Relaxed surfaces of VAuCu2Se4 (P31)

Miller indices refer to the conventional cell with roughly a = 8.1 Å, c = 9.9 Å. A slab's termination, or an adsorbate's site, needn't be the most stable one. Unless it was free, the lattice is the bulk crystal's, which may come from another functional.

A (10-11) slab (6 Au, 12 Cu, 24 Se and 6 V atoms), relaxed in r2SCAN with the first 15 atoms held:
48
Lattice="8.0884 0 0 4.0442 12.1278 0 0 0 26.0014" pbc="T T F"
Se 2.615 3.398 11.368
Se 2.576 7.377 11.426
Se 6.888 3.307 11.465
Se 6.689 7.442 11.505
Se 6.713 11.272 11.635
Se 10.965 11.644 11.653
Cu 6.748 1.487 12.999
Au 2.504 5.355 12.998
Cu 6.837 9.304 13.003
Se 4.808 1.337 14.419
Se 0.544 1.587 14.441
Se 4.92 9.34 14.397
Se 4.598 5.216 14.512
Se 8.723 9.372 14.491
Se 8.712 5.449 14.696
Cu 2.602 5.61 7.616
Au 6.597 9.339 7.551
Se 5.11 1.267 8.564
Se 4.607 5.614 8.688
Se 0.652 1.285 8.794
Se 8.738 5.354 8.753
Se 8.734 9.289 8.776
Se 4.594 9.518 8.978
Au 4.763 3.361 9.941
Cu 8.787 3.308 10.017
V 6.847 1.345 10.124
V 2.654 5.393 10.144
Cu 8.649 7.324 10.114
Cu 4.64 7.483 10.208
V 6.722 9.412 10.21
Au 8.819 11.471 10.21
Cu 4.799 11.543 10.261
Cu 8.809 11.44 15.748
V 6.713 1.372 15.823
Au 4.774 11.524 15.827
Cu 4.67 3.262 15.869
V 2.667 5.352 15.856
V 6.799 9.444 15.861
Cu 8.613 3.442 15.964
Au 4.898 7.252 16.005
Cu 8.778 7.462 15.981
Se 6.625 3.194 17.249
Se 2.623 3.324 17.172
Se 6.915 11.318 17.186
Se 10.697 11.65 17.187
Se 2.657 7.277 17.341
Se 6.924 7.71 17.423
Cu 2.61 5.252 18.382

A (10-11) slab (6 Au, 12 Cu, 24 Se and 6 V atoms), relaxed in r2SCAN with the first 24 atoms held:
48
Lattice="8.0884 0 0 4.0442 12.1278 0 0 0 24.6025" pbc="T T F"
Se 2.615 3.398 9.969
Se 2.576 7.377 10.027
Se 6.888 3.307 10.066
Se 6.689 7.442 10.106
Se 6.713 11.272 10.236
Se 10.965 11.644 10.254
Cu 6.748 1.487 11.6
Au 2.504 5.355 11.599
Cu 6.837 9.304 11.604
Se 4.808 1.337 13.021
Se 0.544 1.587 13.042
Se 4.92 9.34 12.998
Se 4.598 5.216 13.113
Se 8.723 9.372 13.092
Se 8.712 5.449 13.297
Cu 8.777 11.435 14.306
Au 4.801 11.527 14.304
V 6.712 1.365 14.423
Cu 4.607 3.254 14.442
V 2.671 5.354 14.498
V 6.794 9.425 14.458
Cu 8.685 3.437 14.558
Au 4.827 7.292 14.576
Cu 8.832 7.472 14.569
Se 5.135 1.265 7.187
Se 8.883 5.389 7.331
Se 4.441 5.615 7.265
Se 8.46 9.28 7.301
Se 0.63 1.289 7.423
Se 4.819 9.476 7.488
Au 4.79 3.418 8.463
Cu 8.777 3.365 8.602
V 6.846 1.343 8.745
V 2.641 5.413 8.699
Cu 8.655 7.346 8.683
Au 8.86 11.366 8.714
Cu 4.644 7.467 8.771
V 6.702 9.397 8.784
Cu 4.789 11.472 8.829
Se 10.703 11.412 15.734
Se 2.63 3.315 15.84
Se 6.614 3.4 15.789
Se 6.913 11.474 15.806
Se 2.653 7.285 16.017
Se 6.936 7.532 16.031
Cu 2.606 5.251 17.035
Cu 7.004 9.567 17.017
Au 6.517 1.32 17.118

A (0001) slab (6 Au, 12 Cu, 24 Se and 6 V atoms), relaxed in r2SCAN with the first 24 atoms held:
48
Lattice="8.0884 0 0 -4.0442 7.0047 0 0 0 32.8071" pbc="T T F"
Se 4.679 1.086 11.495
Se -1.168 4.716 11.71
V 2.75 0.002 12.327
Cu 4.733 1.287 13.88
Au 0.757 1.342 13.954
Cu -1.34 4.755 14.096
Se 2.844 0.053 14.696
Se 6.659 0.186 14.715
Se 4.808 3.509 14.795
Se 0.544 3.636 15.01
V 6.712 2.38 15.627
Cu 4.607 3.455 17.18
Au 2.504 6.99 17.254
Cu 0.597 3.467 17.396
Se 6.62 2.436 17.996
Se 4.598 5.674 18.015
Se 2.645 2.41 18.095
Se 0.624 5.658 18.31
V 2.671 4.622 18.927
Cu 2.792 2.262 20.48
Au -3.261 5.678 20.554
Cu 0.744 5.788 20.697
Se 0.876 1.145 21.315
Se 2.668 4.515 21.296
Se -1.342 2.523 6.86
Au 6.497 0.284 7.789
Cu 4.777 3.303 7.78
Cu 0.541 3.372 7.872
Se 4.531 5.654 8.013
Se 2.645 2.38 8.256
Se 0.635 5.651 8.415
V 2.665 4.621 9.036
Au -3.181 5.702 10.516
Cu 2.795 2.296 10.636
Cu 0.757 5.784 10.805
Se 0.88 1.136 11.414
Se 2.72 4.565 11.409
Se 4.682 1.078 21.385
Se -1.159 4.715 21.591
V 2.751 0.001 22.216
Cu 4.757 1.225 23.774
Au 0.713 1.342 23.867
Cu -1.281 4.766 23.974
Se 2.826 0.06 24.576
Se 4.829 3.505 24.598
Se 6.641 0.199 24.851
Se 0.497 3.611 25.093
V 6.661 2.411 25.347

A (10-10) slab (6 Au, 12 Cu, 24 Se and 6 V atoms), relaxed in r2SCAN with the first 16 atoms held:
48
Lattice="8.0884 0 0 0 9.9004 0 0 0 27.368" pbc="T T F"
Au 4.801 8.226 11.727
Cu 0.689 8.153 11.781
Se 4.92 5.687 11.924
Se 0.635 5.768 11.982
Se 2.615 8.987 12.882
Se 6.888 8.969 13.015
Au 2.504 1.626 13.083
V 6.794 6.599 13.066
Cu 0.744 5.069 14.285
Se 4.598 2.387 14.399
Se 0.624 2.683 14.415
Au 4.827 4.926 14.395
Cu 6.748 8.369 15.318
Se 6.921 5.983 15.357
V 2.671 3.299 15.451
Se 2.668 5.669 15.558
Se 2.886 6.363 7.231
Se 0.413 2.359 7.316
Se 4.817 2.61 7.38
Au 1.172 4.693 7.703
Cu 4.553 4.889 7.821
V 6.73 3.281 8.468
Se 6.757 5.625 8.488
Cu 2.665 8.065 8.737
Se 4.555 9.245 9.423
Cu 0.579 1.574 9.551
Cu 4.664 1.755 9.579
Se 0.738 9.062 9.584
Se 2.589 2.365 10.613
V 2.658 0.009 10.689
Se 6.714 2.451 10.691
Cu 6.839 4.872 10.763
Se 0.543 9.269 16.478
Cu 4.637 1.593 16.63
Cu 0.609 1.761 16.607
Se 4.837 9.111 16.572
Se 6.648 2.475 17.597
V 6.73 0.01 17.691
Se 2.651 2.461 17.665
Cu 2.715 4.841 17.8
Au 0.74 8.198 18.795
Cu 4.756 8.19 18.781
Se 4.686 5.768 18.888
Se 0.886 5.614 19.16
Au 6.601 1.535 19.868
V 2.814 6.617 19.855
Se 6.669 8.968 19.962
Se 2.882 8.877 20.131

A (02-21) slab (12 Au, 24 Cu, 48 Se and 12 V atoms), relaxed in r2SCAN with the first 48 atoms held:
96
Lattice="8.0884 0 0 -4.0442 21.0032 0 0 0 26.3177" pbc="T T F"
Au 4.801 0.311 10.582
Cu -1.34 10.977 10.618
Cu 0.689 0.26 10.657
Cu 0.744 7.521 10.745
Cu 0.597 14.517 10.732
Au 2.504 3.874 10.76
Cu 4.607 14.317 10.815
Cu 2.792 17.827 10.839
Au 4.827 7.423 10.896
Se 2.615 1.413 11.418
Se 0.544 12.211 11.369
Se 6.888 1.44 11.549
Se -1.168 8.74 11.451
Se -1.468 15.426 11.503
Se 2.645 15.528 11.496
Se 4.808 12.05 11.56
Se 0.876 18.986 11.614
Se -3.409 19.081 11.643
Se 4.598 5.03 11.747
Se 0.624 5.315 11.663
Se 2.668 8.511 11.745
V -1.377 13.211 12.347
V 2.671 6.241 12.434
V 2.75 20.227 12.387
Cu 6.748 1.643 13.92
Au 0.757 11.98 13.884
Cu 0.597 5.184 14.034
Cu 4.733 11.929 13.959
Cu -3.301 19.19 14.046
Cu 4.607 4.984 14.117
Cu 2.792 8.493 14.141
Au -1.54 15.544 14.062
Au 0.783 19.092 14.198
Se 0.544 2.878 14.67
Se -1.429 13.083 14.719
Se 6.62 6.093 14.805
Se 2.645 6.195 14.797
Se 2.877 20.41 14.753
Se 4.808 2.717 14.862
Se 0.876 9.652 14.916
Se 4.679 9.747 14.945
Se 2.844 13.11 14.85
Se 0.554 16.7 15.048
Se 4.668 16.984 14.965
Se -1.376 20.18 15.047
V 6.712 3.878 15.648
V 2.75 10.893 15.689
V -1.373 17.911 15.736
Se 2.462 10.746 6.665
Se -1.11 17.978 6.889
Se 6.669 3.897 7.259
Au 4.542 10.005 7.717
Cu 0.771 9.678 7.786
Au 2.757 12.895 7.792
Cu -1.405 20.084 7.806
Cu 0.435 2.702 7.931
Cu 4.711 2.843 7.853
Cu 0.601 16.846 7.922
Au -3.09 16.972 7.889
Cu 6.78 6.087 7.961
Se 4.534 0.484 8.054
Se 2.547 3.735 8.182
Se 0.705 0.371 8.277
Se 4.888 7.447 8.283
Se -1.22 10.823 8.256
Se 0.754 14.531 8.333
Se 0.616 7.42 8.357
Se 4.656 14.449 8.421
Se 2.671 17.82 8.453
V 2.634 1.522 9.034
V -1.313 8.599 9.087
V 2.713 15.561 9.131
Au 0.763 2.581 17.198
Cu 4.751 2.614 17.245
Cu 2.761 13.311 17.22
Cu 4.738 9.826 17.334
Cu 4.653 16.835 17.348
Au 6.672 6.253 17.369
Cu 0.616 16.712 17.42
Cu -1.345 20.14 17.436
Au 0.785 9.684 17.504
Se 6.688 3.76 18.005
Se 2.848 11.064 18.049
Se 4.654 0.378 18.137
Se 4.612 14.544 18.122
Se -1.386 17.853 18.099
Se 0.83 14.432 18.169
Se 2.871 3.702 18.278
Se 4.676 7.63 18.337
Se -1.429 10.84 18.339
Se 2.63 17.763 18.281
Se 0.887 0.324 18.467
Se 0.478 7.442 18.74
V 2.806 1.5 18.81
V 2.697 15.555 18.777
V -1.457 8.639 18.896

A (02-21) slab (12 Au, 24 Cu, 48 Se and 12 V atoms), relaxed in r2SCAN with the first 48 atoms held:
96
Lattice="8.0884 0 0 -4.0442 21.0032 0 0 0 26.3177" pbc="T T F"
Au 4.801 0.311 10.582
Cu -1.34 10.977 10.618
Cu 0.689 0.26 10.657
Cu 0.744 7.521 10.745
Cu 0.597 14.517 10.732
Au 2.504 3.874 10.76
Cu 4.607 14.317 10.815
Cu 2.792 17.827 10.839
Au 4.827 7.423 10.896
Se 2.615 1.413 11.418
Se 0.544 12.211 11.369
Se 6.888 1.44 11.549
Se -1.168 8.74 11.451
Se -1.468 15.426 11.503
Se 2.645 15.528 11.496
Se 4.808 12.05 11.56
Se 0.876 18.986 11.614
Se -3.409 19.081 11.643
Se 4.598 5.03 11.747
Se 0.624 5.315 11.663
Se 2.668 8.511 11.745
V -1.377 13.211 12.347
V 2.671 6.241 12.434
V 2.75 20.227 12.387
Cu 6.748 1.643 13.92
Au 0.757 11.98 13.884
Cu 0.597 5.184 14.034
Cu 4.733 11.929 13.959
Cu -3.301 19.19 14.046
Cu 4.607 4.984 14.117
Cu 2.792 8.493 14.141
Au -1.54 15.544 14.062
Au 0.783 19.092 14.198
Se 0.544 2.878 14.67
Se -1.429 13.083 14.719
Se 6.62 6.093 14.805
Se 2.645 6.195 14.797
Se 2.877 20.41 14.753
Se 4.808 2.717 14.862
Se 0.876 9.652 14.916
Se 4.679 9.747 14.945
Se 2.844 13.11 14.85
Se 0.554 16.7 15.048
Se 4.668 16.984 14.965
Se -1.376 20.18 15.047
V 6.712 3.878 15.648
V 2.75 10.893 15.689
V -1.373 17.911 15.736
Se 2.492 10.758 6.677
Se -1.129 17.993 6.894
Se 6.687 3.893 7.262
Au 4.547 9.924 7.712
Cu 0.784 9.693 7.785
Au 2.64 12.936 7.783
Cu -1.4 20.1 7.797
Cu 0.457 2.703 7.922
Cu 4.733 2.838 7.863
Au -3.074 16.911 7.893
Cu 0.604 16.886 7.919
Cu 6.823 6.081 7.963
Se 4.543 0.481 8.056
Se 2.568 3.734 8.182
Se 0.712 0.374 8.276
Se 4.909 7.406 8.286
Se -1.228 10.807 8.251
Se 0.707 14.573 8.341
Se 0.641 7.428 8.357
Se 4.617 14.423 8.417
Se 2.688 17.829 8.448
V 2.643 1.522 9.034
V -1.302 8.587 9.084
V 2.696 15.569 9.13
Au 0.758 2.585 17.199
Cu 4.75 2.608 17.245
Cu 2.761 13.313 17.221
Cu 4.739 9.827 17.335
Cu 4.652 16.835 17.349
Au 6.663 6.248 17.372
Cu 0.617 16.714 17.421
Cu -1.34 20.141 17.437
Au 0.781 9.692 17.505
Se 6.685 3.759 18.005
Se 2.848 11.065 18.047
Se 4.659 0.375 18.147
Se 4.613 14.543 18.124
Se -1.386 17.853 18.097
Se 0.828 14.433 18.168
Se 2.87 3.7 18.272
Se 4.673 7.633 18.338
Se -1.432 10.843 18.346
Se 2.63 17.766 18.283
Se 0.888 0.322 18.462
Se 0.477 7.442 18.728
V 2.807 1.499 18.81
V 2.697 15.556 18.775
V -1.458 8.639 18.897
